Relaxed surfaces of Co3MgC (Pm-3m)

Miller indices refer to the conventional cell with roughly a = 3.7 Å. A slab's termination, or an adsorbate's site, needn't be the most stable one. Unless it was free, the lattice is the bulk crystal's, which may come from another functional.

A (100) slab (3 C, 9 Co and 3 Mg atoms, net moment 4.1 μB), relaxed in PBEsol with the first 5 atoms held:
15
Lattice="3.7274 0 0 0 3.7274 0 0 0 23.6385" pbc="T T F"
Co 1.864 0 10.887
Co 0 1.864 10.887
C 1.864 1.864 10.887
Mg 0 0 12.751
Co 1.864 1.864 12.751
C 1.864 1.864 7.066
Co 1.864 0 7.249
Co 0 1.864 7.249
Co 1.864 1.864 9.005
Mg 0 0 9.053
Co 1.864 0 14.642
Co 0 1.864 14.642
C 1.864 1.864 14.612
Co 1.864 1.864 16.376
Mg 0 0 16.659

A (111) slab (10 C, 30 Co and 10 Mg atoms, net moment 15.3 μB), relaxed in PBEsol:
50
Lattice="5.2714 0 0 0 9.1303 0 0 0 25.0801" pbc="T T F"
C 0 0.004 7.352
Mg 0 3.033 7.957
Mg 2.636 7.607 7.966
Co 1.265 0.729 8.342
Co 4.006 0.729 8.342
Co 0 7.67 8.337
Co 2.636 3.195 8.36
Co 1.432 5.25 8.366
Co 3.839 5.25 8.366
C 0 6.021 9.21
C 2.636 1.598 9.257
Co 2.636 0.004 10.332
Co 1.324 6.834 10.336
Co 3.948 6.834 10.336
Co 1.304 2.297 10.372
Co 3.967 2.297 10.372
Co 0 4.548 10.378
Mg 0 9.128 10.447
Mg 2.636 4.559 10.513
C 2.636 7.603 11.416
C 0 3.052 11.483
Co 0 1.522 12.54
Mg 2.636 1.522 12.54
Mg 0 6.087 12.54
Co 2.636 6.087 12.54
Co 1.323 8.377 12.512
Co 3.948 8.377 12.512
Co 1.323 3.797 12.568
Co 3.948 3.797 12.568
C 0 9.121 13.597
C 2.636 4.57 13.664
Mg 0 3.045 14.633
Mg 2.636 7.615 14.568
Co 1.304 0.747 14.708
Co 3.967 0.747 14.708
Co 2.636 3.04 14.748
Co 1.324 5.339 14.744
Co 3.948 5.339 14.744
Co 0 7.626 14.703
C 2.636 1.446 15.824
C 0 6.153 15.87
Co 1.265 2.315 16.739
Co 4.006 2.315 16.739
Co 0 4.504 16.743
Co 1.432 6.923 16.714
Co 3.839 6.923 16.714
Co 2.636 8.978 16.72
Mg 0 0.01 17.123
Mg 2.636 4.566 17.114
C 0 3.039 17.728

A (110) slab (8 C, 24 Co and 8 Mg atoms, net moment 10.3 μB), relaxed in PBEsol:
40
Lattice="5.2714 0 0 0 7.4548 0 0 0 24.8627" pbc="T T F"
Co 1.173 5.591 7.371
Co 4.099 5.591 7.371
Mg 0 0.215 8.354
Mg 0 3.512 8.354
C 2.636 5.591 8.422
C 2.636 1.864 8.451
Co 2.636 0.041 8.587
Co 2.636 3.686 8.587
Co 1.363 1.864 9.815
Co 3.909 1.864 9.815
Co 1.273 5.591 9.754
Co 3.998 5.591 9.754
Co 0 0.005 11.08
C 0 1.864 11.106
Co 0 3.723 11.08
Mg 2.636 3.751 11.149
C 0 5.591 11.111
Mg 2.636 7.431 11.149
Co 1.32 1.864 12.434
Co 3.951 1.864 12.434
Co 1.315 5.591 12.429
Co 3.956 5.591 12.429
Mg 0 0.023 13.713
Mg 0 3.704 13.713
C 2.636 1.864 13.752
Co 2.636 3.732 13.783
C 2.636 5.591 13.757
Co 2.636 7.45 13.783
Co 1.273 5.591 15.048
Co 3.999 5.591 15.048
Co 1.362 1.864 15.108
Co 3.909 1.864 15.108
Co 0 3.769 16.276
Co 0 7.414 16.276
C 0 1.864 16.44
C 0 5.591 16.412
Mg 2.636 3.943 16.508
Mg 2.636 7.239 16.508
Co 1.463 1.864 17.492
Co 3.808 1.864 17.492

A (210) slab (7 C, 21 Co and 7 Mg atoms, net moment 10.9 μB), relaxed in PBEsol with the first 12 atoms held:
35
Lattice="3.7274 0 0 0 8.3348 0 0 0 25.9887" pbc="T T F"
Mg 0 3.334 11.327
Co 1.864 7.501 11.327
Co 1.864 1.667 12.161
Co 0 5.834 12.161
C 1.864 5.834 12.161
Mg 0 0 12.994
Co 1.864 4.167 12.994
Co 0 2.5 13.828
C 1.864 2.5 13.828
Co 1.864 6.668 13.828
Co 1.864 0.833 14.661
Mg 0 5.001 14.661
C 1.864 7.408 7.216
Co 0 7.413 7.393
Mg 0 1.73 7.983
Co 1.864 5.85 8.142
C 1.864 4.105 8.696
Co 1.864 0.042 8.778
Co 0 4.211 8.89
Co 1.864 2.539 9.656
Mg 0 6.682 9.751
C 1.864 0.846 10.483
Co 0 0.865 10.474
Co 1.864 4.97 10.488
Co 1.864 3.336 15.489
Co 0 7.491 15.49
C 1.864 7.499 15.53
Mg 0 1.656 16.34
Co 1.864 5.839 16.362
Co 1.864 0.066 17.108
C 1.864 4.099 17.183
Co 0 4.213 17.208
Co 1.864 2.433 17.907
Mg 0 6.85 18.136
Co 1.864 4.978 18.705

A (100) slab (12 C, 36 Co and 12 Mg atoms, net moment 18 μB), relaxed in PBEsol:
60
Lattice="3.7274 0 0 0 14.9097 0 0 0 25.5022" pbc="T T F"
Mg 0 0.067 7.024
Mg 0 3.751 7.176
Co 1.864 1.892 7.295
Co 1.864 13.057 7.31
C 1.864 5.632 8.87
C 1.864 9.283 8.889
Co 0 1.873 9.034
Co 1.864 3.789 9.039
Co 0 13.015 8.976
Co 1.864 14.883 9.021
C 1.864 1.872 9.051
Co 0 5.624 9.086
Co 1.864 7.459 9.106
Co 0 9.307 9.096
Co 1.864 11.113 9.072
C 1.864 12.981 9.077
Co 1.864 5.591 10.84
Co 1.864 1.854 10.912
Mg 0 3.724 10.887
Mg 0 7.458 10.921
Co 1.864 9.311 10.852
Mg 0 11.183 10.908
Co 1.864 13.044 10.924
Mg 0 14.898 10.879
Co 0 1.86 12.736
Co 1.864 3.726 12.739
Co 0 5.588 12.744
C 1.864 5.587 12.699
C 1.864 9.316 12.715
Co 1.864 14.905 12.734
C 1.864 1.861 12.787
Co 1.864 7.45 12.768
Co 0 9.315 12.766
Co 1.864 11.18 12.763
Co 0 13.043 12.759
C 1.864 13.042 12.803
Mg 0 0.003 14.581
Mg 0 3.729 14.594
Co 1.864 5.589 14.578
Mg 0 7.443 14.623
Co 1.864 9.308 14.59
Mg 0 11.179 14.615
Co 1.864 1.856 14.65
Co 1.864 13.046 14.662
Co 1.864 0.004 16.396
Co 0 1.852 16.407
Co 1.864 3.658 16.431
C 1.864 5.526 16.426
Co 0 13.079 16.417
Co 0 5.56 16.526
Co 1.864 7.428 16.481
Co 0 9.328 16.469
C 1.864 9.327 16.451
Co 1.864 11.244 16.463
C 1.864 1.828 16.614
C 1.864 13.087 16.632
Co 1.864 5.602 18.193
Co 1.864 9.347 18.208
Mg 0 11.205 18.327
Mg 0 7.522 18.479
